Relaxed point defects in Zn9In14Te6Se24 (C2)

Each is one defect in a periodic cell, named by the atoms that it adds and removes. Nearby atoms may have rearranged, and its site needn't be the most stable one. Unless it was free, the lattice is the bulk crystal's, which may come from another functional.

One Te vacancy (In28Se48Te11Zn18), relaxed in r2SCAN+rVV10:
105
Lattice="2.9476 8.7413 0 11.7906 0 -0.0001 0.0002 0 -28.9673" pbc="T T T"
Zn 0.098 0.171 -28.956
Zn 8.813 2.955 -28.938
Zn 5.417 5.505 -28.756
Zn 3.364 3.551 -28.631
Te 7.215 7.122 -27.461
Te 7.364 1.353 -27.418
Te 1.689 1.675 -27.448
Te 10.368 4.368 -27.407
Te 13.423 7.28 -27.437
Zn 3.658 5.618 -26.796
Zn 8.951 5.934 -25.926
Zn 5.874 8.717 -25.872
Zn 11.777 2.811 -25.832
Zn 11.882 8.659 -25.781
Zn 6.076 2.526 -25.551
Se 4.285 7.092 -24.848
Se 1.56 4.385 -24.688
Se 7.415 4.322 -24.559
Se 10.486 1.279 -24.461
Se 10.214 7.408 -24.456
Se 4.441 1.28 -24.407
In 11.776 5.833 -23.177
In 5.748 5.855 -23.155
In 8.908 2.692 -23.011
In 2.829 2.787 -23.041
Se 1.247 1.282 -21.762
Se 7.429 7.365 -21.813
Se 13.383 7.382 -21.782
Se 7.196 1.429 -21.65
Se 4.525 4.198 -21.529
Se 10.497 4.22 -21.532
In 8.835 5.797 -20.265
In 8.859 0.145 -20.217
In 2.935 0.163 -20.233
In 2.941 5.81 -20.206
Se 7.247 4.208 -18.927
Se 13.139 4.2 -18.909
Se 10.519 1.44 -18.795
Se 4.606 1.454 -18.829
Se 4.297 7.408 -18.651
Se 10.175 7.396 -18.684
In 2.944 2.686 -17.353
In 8.832 2.686 -17.367
In 5.898 5.802 -17.355
In 11.763 5.797 -17.358
Se 13.355 7.413 -16.059
Se 7.475 7.42 -16.044
Se 1.262 1.439 -15.923
Se 7.146 1.437 -15.941
Se 4.53 4.209 -15.797
Se 10.412 4.205 -15.794
In 2.937 0.195 -14.477
In 8.823 0.197 -14.493
In 2.934 5.825 -14.5
In 8.831 5.824 -14.483
Se 7.233 4.228 -13.173
Se 13.132 4.234 -13.176
Se 4.612 1.462 -13.051
Se 10.499 1.454 -13.06
Se 4.282 7.423 -12.932
Se 10.184 7.428 -12.928
In 2.934 2.719 -11.617
In 8.829 2.712 -11.617
In 5.875 5.826 -11.61
In 11.782 5.834 -11.61
Se 7.462 7.446 -10.317
Se 13.364 7.443 -10.294
Se 1.244 1.47 -10.197
Se 7.145 1.478 -10.176
Se 10.414 4.239 -10.058
Se 4.516 4.236 -10.046
In 2.913 0.216 -8.754
In 8.823 5.853 -8.757
In 8.815 0.219 -8.736
In 2.926 5.842 -8.73
Se 7.224 4.293 -7.4
Se 13.106 4.251 -7.414
Se 4.596 1.477 -7.327
Se 10.496 1.506 -7.327
Se 4.292 7.447 -7.19
Se 10.18 7.438 -7.194
In 2.974 2.792 -5.9
In 8.863 2.803 -5.899
In 11.824 5.912 -5.834
In 5.955 5.956 -5.813
Se 13.359 7.501 -4.553
Se 1.368 1.364 -4.474
Se 7.23 1.363 -4.526
Se 7.47 7.513 -4.453
Se 4.401 4.416 -4.338
Se 10.275 4.413 -4.298
Zn 8.818 0.055 -3.185
Zn 2.954 0.114 -3.064
Zn 2.8 6.035 -3.074
Zn 5.994 2.811 -3.047
Zn 11.928 2.871 -3.034
Zn 8.643 5.969 -2.998
Te 10.288 1.506 -1.551
Te 10.304 7.341 -1.552
Te 1.559 4.418 -1.482
Te 4.441 7.314 -1.504
Te 4.359 1.639 -1.391
Te 7.229 4.416 -1.422
Zn 11.819 5.903 -0.009
Zn 8.695 8.681 -0.009
